Relaxed point defects in Cu4GeP8 (I41/a)

Each is one defect in a periodic cell, named by the atoms that it adds and removes. Nearby atoms may have rearranged, and its site needn't be the most stable one. Unless it was free, the lattice is the bulk crystal's, which may come from another functional.

Cu in place of one Ge atom (Cu25Ge5P48, charge -2, atomic moments summing to 0.7 μB), relaxed in r2SCAN+rVV10:
78
Lattice="6.108 -6.108 -8.5457 -6.108 -6.108 -8.5457 6.108 6.108 -8.5457" pbc="T T T"
Cu 6.296 -5.495 -21.723
P 3.342 -7.291 -20.807
P 4.677 -4.166 -20.683
Cu 2.488 -2.903 -20.243
Cu 2.549 -9.015 -19.605
P 4.233 -5.841 -19.367
Ge 6.105 -3.048 -19.238
P 2.784 -4.953 -17.93
P 9.433 -1.154 -17.929
P 1.418 -8.152 -17.837
P 7.223 -4.485 -17.783
P 4.989 -1.614 -17.783
Cu 3.603 -3.192 -16.772
Cu 8.61 -2.911 -16.771
P 1.848 -6.454 -16.586
P 10.372 0.349 -16.586
Cu -0.001 -9.159 -16.397
P 1.44 -1.923 -16.361
Cu 6.22 -5.546 -16.017
Cu 5.993 -0.556 -16.014
Cu 0.123 -5.62 -15.363
Cu -0.122 -0.487 -15.361
P 3.31 -7.289 -15.099
P 8.909 1.183 -15.1
P 1.097 -10.489 -14.96
P -1.099 -7.83 -14.961
P 4.665 -4.158 -14.964
P 7.549 -1.947 -14.964
P 4.244 0.251 -14.829
Cu 2.505 -2.93 -14.576
Cu 2.532 -9.042 -13.883
P 4.223 -5.846 -13.667
P 7.998 -0.26 -13.667
P 1.102 -4.524 -13.593
P -1.102 -1.586 -13.594
Ge 6.107 -3.052 -13.516
P 4.678 1.925 -13.503
P 3.327 -1.174 -13.401
Cu -0.189 -6.714 -13.179
Cu 6.249 0.539 -12.468
P 2.769 -4.923 -12.262
Ge 0.001 -3.054 -12.158
P 1.43 -8.044 -12.137
P 7.234 -4.48 -12.067
P 4.981 -1.624 -12.069
P -1.874 -5.847 -11.987
P 1.87 -0.258 -11.988
Cu 3.618 2.905 -11.698
Cu 3.558 -3.197 -11.059
P 1.88 -6.371 -10.821
P -1.436 -4.152 -10.698
P 1.437 -1.955 -10.698
P 7.228 1.624 -10.702
P 4.988 4.483 -10.704
P -2.792 -7.258 -10.541
P 2.787 1.155 -10.542
Cu 6.222 -5.503 -10.276
Cu 5.991 -0.6 -10.275
Cu 0.142 -5.518 -9.652
Cu -0.14 -0.591 -9.653
P 4.69 -4.062 -9.291
Ge 6.108 3.054 -9.245
P -4.234 -6.333 -9.103
P 4.228 0.228 -9.103
Cu -2.467 -3.199 -8.873
Cu 2.467 -2.908 -8.873
P 1.111 -4.489 -7.842
P -1.111 -1.619 -7.843
P 4.668 1.925 -7.815
P -3.332 -4.899 -7.645
P 3.329 -1.205 -7.644
Ge -0.001 -3.055 -6.39
P 1.858 -0.249 -6.285
Cu 3.602 2.93 -6.031
Cu 3.574 -3.17 -5.339
P 1.429 -1.925 -4.959
P 2.778 1.176 -4.857
Cu -0.14 -0.539 -3.922

Cu in place of one P atom (Cu25Ge6P47, charge +2), relaxed in r2SCAN+rVV10:
78
Lattice="6.108 -6.108 -8.5457 -6.108 -6.108 -8.5457 6.108 6.108 -8.5457" pbc="T T T"
Cu 6.278 -5.558 -21.719
P 3.327 -7.284 -20.804
P 4.72 -4.176 -20.695
Cu 2.536 -2.897 -20.258
Cu 2.515 -9.071 -19.671
P 4.206 -5.824 -19.367
Ge 6.12 -3.079 -19.211
P 2.723 -4.85 -18.058
P 1.512 -8.121 -17.874
P 9.425 -1.168 -17.923
P 7.238 -4.516 -17.77
P 5.007 -1.636 -17.769
Cu 3.587 -3.209 -16.758
Cu 8.616 -2.934 -16.769
Cu 1.798 -6.307 -16.571
P 10.34 0.267 -16.503
Ge 0.056 -9.175 -16.428
P 1.459 -1.944 -16.377
Cu 6.222 -5.572 -15.992
Cu 5.992 -0.568 -16.007
Cu -0.114 -0.553 -15.352
P 3.189 -7.243 -15.054
Cu -0.205 -5.448 -15.084
P 8.89 1.185 -15.079
P 1.138 -10.609 -14.954
P -1.074 -7.734 -14.963
P 4.662 -4.18 -14.963
P 7.554 -1.961 -14.982
P 4.252 0.259 -14.819
Cu 2.525 -2.902 -14.572
Cu 2.519 -9.078 -13.891
P 4.218 -5.873 -13.663
P 7.981 -0.277 -13.678
P 1.166 -4.459 -13.577
P -1.102 -1.603 -13.56
Ge 6.118 -3.069 -13.54
P 4.674 1.939 -13.511
P 3.341 -1.172 -13.382
Cu -0.116 -6.757 -13.092
Cu 6.229 0.52 -12.472
P 2.8 -4.949 -12.225
P 1.466 -8.079 -12.092
P 7.213 -4.519 -12.091
Ge 0.016 -3.044 -12.122
P 5.024 -1.625 -12.063
P -1.853 -5.843 -11.968
P 1.883 -0.271 -11.972
Cu 3.628 2.926 -11.707
Cu 3.606 -3.176 -11.075
P 1.88 -6.374 -10.806
P 7.18 1.685 -10.802
P -1.404 -4.163 -10.669
P 4.986 4.522 -10.706
P 1.421 -1.936 -10.65
P 2.789 1.167 -10.56
P -2.758 -7.273 -10.537
Cu 6.231 -5.567 -10.296
Cu 6.063 -0.585 -10.213
Cu 0.145 -5.547 -9.632
Cu -0.187 -0.58 -9.629
P 4.668 -4.168 -9.279
Ge 6.118 3.094 -9.284
P 4.255 0.268 -9.153
P -4.216 -6.364 -9.127
Cu -2.514 -3.155 -8.905
Cu 2.514 -2.924 -8.884
P 1.112 -4.471 -7.851
P 4.651 1.983 -7.876
P -1.197 -1.595 -7.813
P -3.286 -4.931 -7.71
P 3.35 -1.184 -7.72
Ge -0.018 -3.03 -6.409
P 1.893 -0.26 -6.289
Cu 3.618 2.922 -6.027
Cu 3.637 -3.18 -5.35
P 1.452 -1.941 -4.977
P 2.798 1.172 -4.846
Cu -0.115 -0.56 -3.948

Cu in place of one P atom (Cu25Ge6P47, charge -2), relaxed in r2SCAN+rVV10:
78
Lattice="6.108 -6.108 -8.5457 -6.108 -6.108 -8.5457 6.108 6.108 -8.5457" pbc="T T T"
Cu 6.278 -5.533 -21.711
P 3.333 -7.275 -20.761
P 4.712 -4.155 -20.716
Cu 2.522 -2.839 -20.324
Cu 2.494 -9.072 -19.649
P 4.192 -5.771 -19.347
Ge 6.097 -3.056 -19.219
P 2.781 -4.903 -17.955
P 1.369 -8.132 -17.941
P 9.422 -1.191 -17.931
P 7.202 -4.495 -17.757
P 5.009 -1.577 -17.795
Cu 3.629 -3.148 -16.807
Cu 8.595 -2.929 -16.763
Cu 2.134 -6.526 -16.664
Ge 0.041 -9.184 -16.465
P 10.319 0.245 -16.499
P 1.459 -1.922 -16.377
Cu 6.195 -5.588 -16.007
Cu 5.975 -0.566 -15.983
Cu -0.116 -0.553 -15.345
Cu -0.044 -5.554 -15.191
P 8.878 1.17 -15.07
P 1.125 -10.598 -14.959
P -1.084 -7.742 -14.993
P 4.645 -4.18 -14.951
P 7.54 -1.951 -14.959
P 3.205 -7.26 -14.931
P 4.228 0.27 -14.828
Cu 2.54 -2.935 -14.606
Cu 2.533 -9.11 -13.852
P 4.263 -5.871 -13.609
P 1.156 -4.488 -13.587
P -1.115 -1.606 -13.556
P 7.983 -0.278 -13.638
Ge 6.097 -3.074 -13.522
P 4.694 1.916 -13.488
P 3.326 -1.187 -13.402
Cu -0.136 -6.761 -13.106
Cu 6.244 0.533 -12.438
P 2.801 -4.931 -12.23
P 1.462 -8.081 -12.09
P 7.237 -4.532 -12.11
Ge 0.009 -3.063 -12.135
P 5.008 -1.592 -12.079
P -1.856 -5.828 -11.987
P 1.876 -0.271 -11.975
Cu 3.634 2.899 -11.683
Cu 3.614 -3.17 -11.072
P 1.873 -6.37 -10.808
P 7.279 1.717 -10.784
P -1.439 -4.141 -10.674
P 1.405 -1.942 -10.662
P 4.993 4.494 -10.701
P -2.768 -7.258 -10.561
P 2.766 1.169 -10.53
Cu 6.225 -5.548 -10.285
Cu 5.996 -0.53 -10.233
Cu 0.122 -5.542 -9.628
Cu -0.214 -0.608 -9.644
P 4.63 -4.196 -9.262
Ge 6.144 3.058 -9.288
P -4.215 -6.341 -9.137
P 4.235 0.266 -9.14
Cu -2.557 -3.049 -8.874
Cu 2.493 -2.931 -8.894
P 1.107 -4.477 -7.846
P 4.693 1.95 -7.841
P -3.298 -4.882 -7.716
P -1.198 -1.551 -7.74
P 3.33 -1.185 -7.726
Ge -0.022 -3.033 -6.403
P 1.882 -0.261 -6.317
Cu 3.62 2.929 -6.041
Cu 3.63 -3.176 -5.391
P 1.45 -1.923 -4.992
P 2.793 1.169 -4.879
Cu -0.091 -0.556 -3.916

Cu in place of one P atom (Cu25Ge6P47, charge -4), relaxed in r2SCAN+rVV10:
78
Lattice="6.108 -6.108 -8.5457 -6.108 -6.108 -8.5457 6.108 6.108 -8.5457" pbc="T T T"
Cu 6.258 -5.562 -21.71
P 3.374 -7.281 -20.744
P 4.708 -4.175 -20.692
Cu 2.506 -2.832 -20.253
Cu 2.331 -8.878 -19.525
P 4.18 -5.771 -19.304
Ge 6.111 -3.035 -19.241
P 2.771 -4.947 -17.865
P 9.424 -1.155 -17.948
P 7.235 -4.453 -17.779
P 5.035 -1.564 -17.792
P 1.498 -7.888 -17.622
Cu 3.78 -3.22 -16.824
Cu 8.605 -2.882 -16.722
P 10.34 0.268 -16.513
Ge 0.034 -9.131 -16.429
P 1.435 -1.91 -16.327
Cu 1.91 -6.093 -16.141
Cu 6.258 -5.534 -16.009
Cu 5.956 -0.526 -15.972
Cu -0.39 -5.609 -15.317
Cu -0.174 -0.589 -15.32
P 8.899 1.171 -15.068
P 3.356 -7.228 -14.953
P 7.522 -1.907 -14.965
P 1.11 -10.564 -14.908
P -1.183 -7.788 -14.941
P 4.721 -4.179 -14.92
P 4.216 0.285 -14.803
Cu 2.607 -2.915 -14.646
P 1.291 -4.781 -14.228
Cu 2.562 -9.044 -13.878
P 4.342 -5.864 -13.564
P 8.022 -0.271 -13.63
Ge 6.131 -3.044 -13.5
P -1.056 -1.666 -13.488
P 4.727 1.934 -13.485
P 3.334 -1.18 -13.376
Cu -0.157 -6.709 -13.15
P 2.678 -4.895 -12.428
Cu 6.289 0.567 -12.429
Ge 0.219 -3.244 -12.179
P 1.453 -8.049 -12.129
P 7.275 -4.451 -12.042
P 5.018 -1.597 -12.049
P 1.854 -0.276 -11.951
P -1.821 -5.771 -11.907
Cu 3.655 2.916 -11.696
Cu 3.595 -3.211 -11.13
P 1.891 -6.323 -10.879
P 7.291 1.697 -10.716
P 5.016 4.503 -10.68
P -1.385 -4.083 -10.614
P 1.368 -1.881 -10.611
P 2.779 1.172 -10.57
P -2.761 -7.231 -10.53
Cu 6.261 -5.504 -10.252
Cu 6.036 -0.562 -10.229
Cu 0.165 -5.534 -9.641
Cu -0.203 -0.552 -9.616
P 4.641 -4.154 -9.276
Ge 6.139 3.053 -9.252
P -4.213 -6.341 -9.088
P 4.234 0.25 -9.142
Cu -2.55 -3.101 -8.88
Cu 2.502 -2.931 -8.94
P 4.532 2.021 -7.928
P 1.134 -4.484 -7.846
P -1.14 -1.579 -7.785
P -3.319 -4.867 -7.675
P 3.279 -1.19 -7.721
Ge 0.013 -3.031 -6.416
P 1.885 -0.233 -6.27
Cu 3.724 2.88 -5.99
Cu 3.575 -3.194 -5.326
P 1.466 -1.926 -4.971
P 2.823 1.192 -4.823
Cu -0.033 -0.543 -3.859

Cu in place of one P atom (Cu25Ge6P47, charge +1, atomic moments summing to 0.7 μB), relaxed in r2SCAN+rVV10:
78
Lattice="6.108 -6.108 -8.5457 -6.108 -6.108 -8.5457 6.108 6.108 -8.5457" pbc="T T T"
Cu 6.282 -5.558 -21.724
P 3.325 -7.29 -20.793
P 4.722 -4.178 -20.696
Cu 2.542 -2.903 -20.256
Cu 2.516 -9.079 -19.656
P 4.211 -5.826 -19.364
Ge 6.124 -3.077 -19.214
P 2.741 -4.844 -18.045
P 1.472 -8.142 -17.895
P 9.419 -1.17 -17.927
P 7.239 -4.512 -17.767
P 5.012 -1.627 -17.773
Cu 3.612 -3.201 -16.758
Cu 8.611 -2.929 -16.764
Cu 1.842 -6.351 -16.607
P 10.334 0.263 -16.504
Ge 0.041 -9.181 -16.439
P 1.459 -1.94 -16.37
Cu 6.223 -5.571 -15.991
Cu 5.987 -0.561 -16.002
Cu -0.121 -0.559 -15.354
P 3.21 -7.211 -15.05
Cu -0.191 -5.466 -15.099
P 8.889 1.183 -15.075
P 1.137 -10.595 -14.956
P -1.086 -7.738 -14.973
P 4.673 -4.174 -14.953
P 7.551 -1.953 -14.975
P 4.243 0.263 -14.823
Cu 2.533 -2.908 -14.576
Cu 2.523 -9.057 -13.902
P 7.985 -0.273 -13.667
P 4.236 -5.867 -13.646
P 1.16 -4.465 -13.588
P -1.108 -1.603 -13.559
Ge 6.122 -3.065 -13.527
P 4.671 1.938 -13.509
P 3.347 -1.177 -13.383
Cu -0.127 -6.771 -13.097
Cu 6.232 0.525 -12.471
P 2.798 -4.936 -12.233
P 1.472 -8.075 -12.094
P 7.225 -4.526 -12.096
Ge 0.013 -3.052 -12.131
P 5.031 -1.61 -12.062
P -1.856 -5.853 -11.977
P 1.884 -0.276 -11.975
Cu 3.616 2.921 -11.709
Cu 3.605 -3.168 -11.071
P 1.875 -6.365 -10.81
P 7.19 1.68 -10.789
P -1.418 -4.163 -10.682
P 1.414 -1.942 -10.659
P 4.98 4.513 -10.709
P 2.788 1.16 -10.559
P -2.761 -7.274 -10.534
Cu 6.229 -5.559 -10.292
Cu 6.068 -0.545 -10.21
Cu 0.14 -5.537 -9.632
Cu -0.183 -0.585 -9.627
P 4.653 -4.176 -9.277
Ge 6.116 3.092 -9.278
P -4.219 -6.361 -9.127
P 4.247 0.258 -9.147
Cu -2.501 -3.147 -8.893
Cu 2.5 -2.931 -8.888
P 4.645 1.976 -7.872
P 1.107 -4.475 -7.842
P -1.18 -1.585 -7.8
P -3.291 -4.921 -7.712
P 3.331 -1.188 -7.72
Ge -0.019 -3.033 -6.404
P 1.892 -0.266 -6.29
Cu 3.616 2.924 -6.027
Cu 3.635 -3.178 -5.349
P 1.448 -1.943 -4.97
P 2.8 1.164 -4.858
Cu -0.107 -0.56 -3.939

Cu in place of one P atom (Cu25Ge6P47, charge -1, atomic moments summing to 0.7 μB), relaxed in r2SCAN+rVV10:
78
Lattice="6.108 -6.108 -8.5457 -6.108 -6.108 -8.5457 6.108 6.108 -8.5457" pbc="T T T"
Cu 6.277 -5.534 -21.716
P 3.333 -7.291 -20.781
P 4.705 -4.169 -20.697
Cu 2.526 -2.866 -20.296
Cu 2.519 -9.087 -19.663
P 4.197 -5.809 -19.352
Ge 6.103 -3.065 -19.217
P 1.373 -8.134 -17.982
P 2.745 -4.927 -17.97
P 9.424 -1.183 -17.93
P 7.215 -4.495 -17.76
P 5 -1.611 -17.781
Cu 3.616 -3.198 -16.781
Cu 8.595 -2.921 -16.764
Cu 2.046 -6.546 -16.634
Ge 0.043 -9.166 -16.461
P 10.331 0.253 -16.505
P 1.461 -1.93 -16.372
Cu 6.21 -5.573 -16
Cu 5.975 -0.565 -15.993
Cu -0.114 -0.551 -15.349
Cu -0.113 -5.521 -15.153
P 8.889 1.174 -15.075
P 1.13 -10.583 -14.961
P -1.089 -7.739 -14.986
P 7.544 -1.948 -14.964
P 3.253 -7.209 -14.949
P 4.66 -4.175 -14.939
P 4.227 0.274 -14.834
Cu 2.535 -2.933 -14.59
Cu 2.534 -9.069 -13.879
P 7.989 -0.272 -13.65
P 4.28 -5.853 -13.589
P 1.155 -4.489 -13.585
P -1.107 -1.607 -13.561
Ge 6.113 -3.065 -13.517
P 4.682 1.93 -13.503
P 3.328 -1.181 -13.405
Cu -0.139 -6.768 -13.102
Cu 6.242 0.54 -12.466
P 2.797 -4.928 -12.225
P 1.463 -8.078 -12.092
P 7.238 -4.538 -12.109
Ge 0.013 -3.062 -12.133
P 5.008 -1.591 -12.084
P -1.855 -5.836 -11.979
P 1.878 -0.269 -11.979
Cu 3.623 2.907 -11.696
Cu 3.612 -3.164 -11.071
P 1.873 -6.369 -10.807
P 7.247 1.697 -10.78
P -1.435 -4.143 -10.673
P 1.412 -1.941 -10.665
P 4.99 4.493 -10.704
P -2.768 -7.266 -10.551
P 2.771 1.168 -10.541
Cu 6.228 -5.549 -10.285
Cu 5.989 -0.517 -10.252
Cu 0.123 -5.541 -9.63
Cu -0.195 -0.6 -9.635
P 4.641 -4.185 -9.268
Ge 6.132 3.067 -9.28
P -4.217 -6.348 -9.132
P 4.232 0.267 -9.139
Cu -2.556 -3.044 -8.873
Cu 2.496 -2.932 -8.893
P 1.11 -4.481 -7.845
P -1.17 -1.555 -7.756
P 4.67 1.963 -7.848
P -3.297 -4.881 -7.723
P 3.324 -1.183 -7.724
Ge -0.013 -3.038 -6.405
P 1.885 -0.264 -6.305
Cu 3.612 2.93 -6.036
Cu 3.636 -3.178 -5.372
P 1.455 -1.937 -4.984
P 2.799 1.163 -4.873
Cu -0.078 -0.567 -3.912

Ge in place of one Cu atom (Cu23Ge7P48, charge +1), loosely relaxed in r2SCAN+rVV10:
78
Lattice="6.108 -6.108 -8.5457 -6.108 -6.108 -8.5457 6.108 6.108 -8.5457" pbc="T T T"
Ge 6.208 -5.414 -21.639
P 3.312 -7.274 -20.799
P 4.322 -3.941 -20.448
Cu 2.329 -2.838 -20.204
Cu 2.505 -9.042 -19.63
P 4.185 -5.811 -19.36
Ge 6.07 -3.029 -19.21
P 2.766 -4.935 -17.909
P 9.433 -1.181 -17.933
P 1.452 -8.052 -17.825
P 7.202 -4.51 -17.807
P 4.97 -1.593 -17.771
Cu 3.61 -3.179 -16.76
Cu 8.602 -2.942 -16.803
P 1.857 -6.383 -16.495
P 10.337 0.261 -16.493
Ge -0.001 -9.152 -16.399
P 1.469 -1.927 -16.364
Cu 6.23 -5.564 -16.023
Cu 6.018 -0.565 -16.016
Cu 0.119 -5.565 -15.324
Cu -0.109 -0.557 -15.317
P 3.32 -7.291 -15.085
P 8.886 1.177 -15.081
P 1.245 -10.59 -15.041
P 4.679 -4.179 -14.975
P 7.562 -1.964 -14.99
P -1.119 -7.752 -14.917
P 4.29 0.252 -14.825
Cu 2.524 -2.951 -14.581
Cu 2.522 -9.044 -13.888
P 4.245 -5.859 -13.661
P 7.976 -0.275 -13.679
P 1.135 -4.506 -13.566
P -1.144 -1.698 -13.584
Ge 6.142 -3.084 -13.544
P 4.676 1.943 -13.518
P 3.406 -1.234 -13.418
Cu -0.134 -6.684 -13.147
Cu 6.252 0.565 -12.49
P 2.796 -4.949 -12.244
P 1.427 -8.065 -12.12
P 7.236 -4.512 -12.085
Ge 0.027 -3.073 -12.122
P 5.059 -1.65 -12.08
P -1.872 -5.85 -11.983
P 2.06 -0.358 -11.942
Cu 3.617 2.93 -11.711
Cu 3.642 -3.208 -11.083
P 1.878 -6.38 -10.817
P -1.427 -4.165 -10.691
P 7.175 1.6 -10.661
P 4.999 4.492 -10.692
P 1.426 -1.959 -10.647
P -2.812 -7.252 -10.547
P 2.811 1.188 -10.528
Cu 6.231 -5.545 -10.3
Cu 5.987 -0.554 -10.298
Cu 0.126 -5.551 -9.655
Cu -0.152 -0.544 -9.689
P 4.669 -4.177 -9.265
Ge 6.104 3.064 -9.227
P -4.22 -6.336 -9.132
P 4.248 0.257 -9.111
Cu -2.462 -3.14 -8.93
Cu 2.525 -2.945 -8.894
P 1.121 -4.494 -7.871
P -1.115 -1.597 -7.865
P -3.193 -4.939 -7.786
P 4.674 1.934 -7.8
P 3.326 -1.192 -7.705
Ge -0.005 -3.056 -6.433
P 1.872 -0.269 -6.297
Cu 3.56 2.898 -6.065
Cu 3.557 -3.178 -5.352
P 1.424 -1.943 -4.999
P 2.789 1.158 -4.862
Cu -0.125 -0.572 -3.934

Ge in place of one Cu atom (Cu23Ge7P48, charge +3), loosely relaxed in r2SCAN+rVV10:
78
Lattice="6.108 -6.108 -8.5457 -6.108 -6.108 -8.5457 6.108 6.108 -8.5457" pbc="T T T"
Ge 6.248 -5.613 -21.865
P 3.258 -7.266 -20.757
P 4.66 -4.161 -20.695
Cu 2.352 -2.828 -20.238
Cu 2.489 -9.042 -19.585
P 4.227 -5.862 -19.345
Ge 6.144 -3.022 -19.23
P 2.787 -4.914 -17.944
P 9.434 -1.181 -17.944
P 1.442 -8.042 -17.806
P 7.2 -4.505 -17.794
P 4.983 -1.624 -17.784
Cu 3.639 -3.198 -16.764
Cu 8.601 -2.936 -16.807
P 1.886 -6.354 -16.509
P 10.306 0.271 -16.495
Ge -0.054 -9.109 -16.399
P 1.437 -1.983 -16.353
Cu 6.221 -5.535 -16.007
Cu 6.008 -0.569 -16.018
Cu -0.326 -0.87 -15.384
Cu 0.125 -5.55 -15.345
P 3.353 -7.237 -15.088
P 8.874 1.194 -15.083
P 4.679 -4.155 -14.962
P 7.562 -1.955 -14.98
P 1.279 -10.356 -14.921
P -1.142 -7.711 -14.91
P 4.277 0.264 -14.822
Cu 2.519 -2.97 -14.588
Cu 2.612 -8.936 -13.849
P 4.277 -5.834 -13.651
P 7.957 -0.26 -13.683
P 1.132 -4.514 -13.549
Ge 6.128 -3.059 -13.534
P -1.191 -1.732 -13.483
P 3.366 -1.217 -13.455
P 4.685 1.955 -13.513
Cu -0.126 -6.646 -13.152
Cu 6.226 0.546 -12.483
P 2.814 -4.929 -12.235
P 1.452 -8.011 -12.123
P 7.237 -4.488 -12.079
Ge 0.034 -3.123 -12.059
P 5.014 -1.611 -12.093
P -1.874 -5.848 -11.966
P 1.984 -0.326 -11.961
Cu 3.645 2.939 -11.693
Cu 3.621 -3.16 -11.071
P 1.893 -6.348 -10.802
P 7.22 1.608 -10.717
P 5.013 4.511 -10.698
P -1.454 -4.174 -10.646
P 1.429 -1.946 -10.639
P -2.801 -7.268 -10.537
P 2.79 1.223 -10.531
Cu 6.237 -5.538 -10.295
Cu 5.981 -0.568 -10.291
Cu 0.123 -5.557 -9.649
Cu -0.125 -0.552 -9.646
P 4.669 -4.176 -9.275
Ge 6.099 3.04 -9.272
P -4.274 -6.383 -9.099
P 4.232 0.246 -9.129
Cu -2.512 -3.19 -8.866
Cu 2.52 -2.946 -8.875
P 1.107 -4.494 -7.87
P -1.12 -1.622 -7.871
P 4.665 1.928 -7.837
P -3.287 -4.977 -7.71
P 3.305 -1.174 -7.704
Ge 0.001 -3.052 -6.432
P 1.871 -0.227 -6.3
Cu 3.567 2.9 -6.084
Cu 3.557 -3.163 -5.327
P 1.459 -1.935 -5.02
P 2.795 1.179 -4.843
Cu -0.09 -0.568 -3.93

Ge in place of one Cu atom (Cu23Ge7P48, charge -1), loosely relaxed in r2SCAN+rVV10:
78
Lattice="6.108 -6.108 -8.5457 -6.108 -6.108 -8.5457 6.108 6.108 -8.5457" pbc="T T T"
Ge 6.044 -5.219 -21.481
P 3.411 -7.295 -20.87
P 4.244 -3.782 -20.33
Cu 2.21 -2.793 -20.165
P 4.522 -5.845 -19.683
Cu 2.477 -8.963 -19.646
Ge 6.069 -2.976 -19.195
P 2.868 -5.023 -17.908
P 9.456 -1.155 -17.894
P 1.461 -8.021 -17.787
P 7.209 -4.479 -17.805
P 4.968 -1.567 -17.721
Cu 3.578 -3.183 -16.765
Cu 8.593 -2.919 -16.799
P 1.834 -6.335 -16.458
P 10.384 0.291 -16.46
Ge 0.052 -9.17 -16.354
P 1.456 -1.885 -16.323
Cu 6.227 -5.541 -16.019
Cu 6.043 -0.523 -15.999
Cu 0.082 -5.593 -15.272
P 3.306 -7.275 -15.074
Cu -0.055 -0.455 -15.149
P 8.91 1.201 -15.061
P 1.281 -10.63 -14.993
P 4.675 -4.158 -14.963
P 7.566 -1.951 -14.973
P -1.112 -7.739 -14.914
P 4.291 0.284 -14.846
Cu 2.537 -2.927 -14.568
Cu 2.554 -9.049 -13.889
P 4.259 -5.852 -13.652
P -1.176 -1.845 -13.737
P 8.021 -0.266 -13.659
P 1.162 -4.508 -13.565
Ge 6.129 -3.054 -13.529
P 4.702 1.956 -13.518
P 3.372 -1.167 -13.423
Cu -0.136 -6.696 -13.096
Cu 6.308 0.616 -12.473
P 2.818 -4.934 -12.23
Ge 0.03 -3.055 -12.173
P 1.458 -8.061 -12.106
P 7.226 -4.484 -12.063
P 5.036 -1.604 -12.085
P -1.876 -5.841 -11.954
P 1.987 -0.262 -11.976
Cu 3.647 2.949 -11.703
Cu 3.639 -3.169 -11.074
P 1.901 -6.365 -10.805
P -1.4 -4.134 -10.697
P 1.467 -1.942 -10.712
P 5.018 4.498 -10.65
P 7.221 1.564 -10.576
P -2.82 -7.246 -10.509
P 2.815 1.202 -10.531
Cu 6.241 -5.527 -10.288
Cu 5.997 -0.541 -10.3
Cu 0.14 -5.533 -9.661
Cu -0.064 -0.558 -9.665
P 4.691 -4.147 -9.244
Ge 6.128 3.06 -9.193
P -4.208 -6.311 -9.105
P 4.245 0.259 -9.118
Cu -2.455 -3.089 -8.966
Cu 2.522 -2.919 -8.891
P 1.142 -4.479 -7.864
P -1.128 -1.558 -7.879
P -3.17 -4.889 -7.818
P 4.67 1.916 -7.788
P 3.329 -1.181 -7.693
Ge -0.023 -3.04 -6.459
P 1.855 -0.274 -6.284
Cu 3.507 2.795 -6.079
Cu 3.599 -3.169 -5.308
P 1.415 -1.961 -5.017
P 2.757 1.128 -4.839
Cu -0.117 -0.587 -3.913

Ge in place of one Cu atom (Cu23Ge7P48, charge -3), loosely relaxed in r2SCAN+rVV10:
78
Lattice="6.108 -6.108 -8.5457 -6.108 -6.108 -8.5457 6.108 6.108 -8.5457" pbc="T T T"
P 7.355 -4.571 -23.393
Ge 5.277 -4.914 -22.12
P 3.439 -7.348 -20.874
P 4.129 -3.809 -20.136
P 4.801 -5.863 -20.05
Cu 2.476 -8.969 -19.624
Ge 6.064 -3.002 -19.202
P 2.892 -5.06 -17.892
P 9.402 -1.122 -17.886
P 1.445 -8.052 -17.753
P 7.226 -4.474 -17.817
P 4.981 -1.568 -17.74
Cu 3.583 -3.201 -16.761
Cu 8.578 -2.91 -16.805
P 1.831 -6.338 -16.449
P 1.506 -1.944 -16.351
P 10.423 0.24 -16.436
Ge 0.072 -9.216 -16.288
Cu 6.211 -5.556 -16.069
Cu 6.09 -0.535 -16
Cu 0.072 -5.597 -15.277
Cu -0.018 -0.627 -15.208
P 3.323 -7.295 -15.099
P 4.686 -4.168 -14.961
P -1.134 -7.713 -14.926
P 7.588 -1.957 -14.949
P 9.117 1.198 -14.916
P 4.318 0.255 -14.845
Cu 2.553 -2.925 -14.544
Cu 2.595 -9.059 -13.885
P -1.166 -1.95 -13.751
P 4.263 -5.878 -13.666
P 1.168 -4.515 -13.578
P 8.079 -0.273 -13.634
Ge 6.135 -3.059 -13.516
P 4.745 1.953 -13.545
P 3.377 -1.165 -13.399
Cu -0.157 -6.701 -13.105
Cu 6.351 0.624 -12.47
P 1.425 -8.088 -12.154
P 2.811 -4.975 -12.24
Ge 0.036 -3.098 -12.152
P 5.031 -1.633 -12.071
P -1.892 -5.853 -11.961
P 7.222 -4.491 -12.045
P 1.908 -0.265 -12.04
Cu 3.681 2.908 -11.702
Cu 8.195 3.348 -11.612
Cu 3.644 -3.219 -11.067
P 1.841 -6.395 -10.841
P -1.431 -4.158 -10.704
P 1.492 -1.965 -10.717
P 2.793 1.153 -10.586
P 4.99 4.495 -10.622
P -2.839 -7.246 -10.506
P 7.213 1.53 -10.532
Cu 6.243 -5.553 -10.281
Cu 5.994 -0.564 -10.299
Cu 0.074 -5.546 -9.678
Cu -0.087 -0.541 -9.738
P 4.711 -4.173 -9.207
Ge 6.107 3.041 -9.179
P -4.202 -6.317 -9.073
P 4.217 0.233 -9.143
Cu -2.461 -3.127 -8.949
Cu 2.53 -2.98 -8.89
P 1.158 -4.576 -7.912
P -1.12 -1.561 -7.923
P -3.16 -4.903 -7.758
P 4.635 1.885 -7.803
P 3.306 -1.204 -7.714
Ge 0.005 -3.111 -6.565
P 1.824 -0.286 -6.313
Cu 3.476 2.736 -6.087
Cu 3.554 -2.999 -5.159
P 1.362 -1.971 -5.057
P 2.727 1.084 -4.839
Cu -0.141 -0.63 -3.905
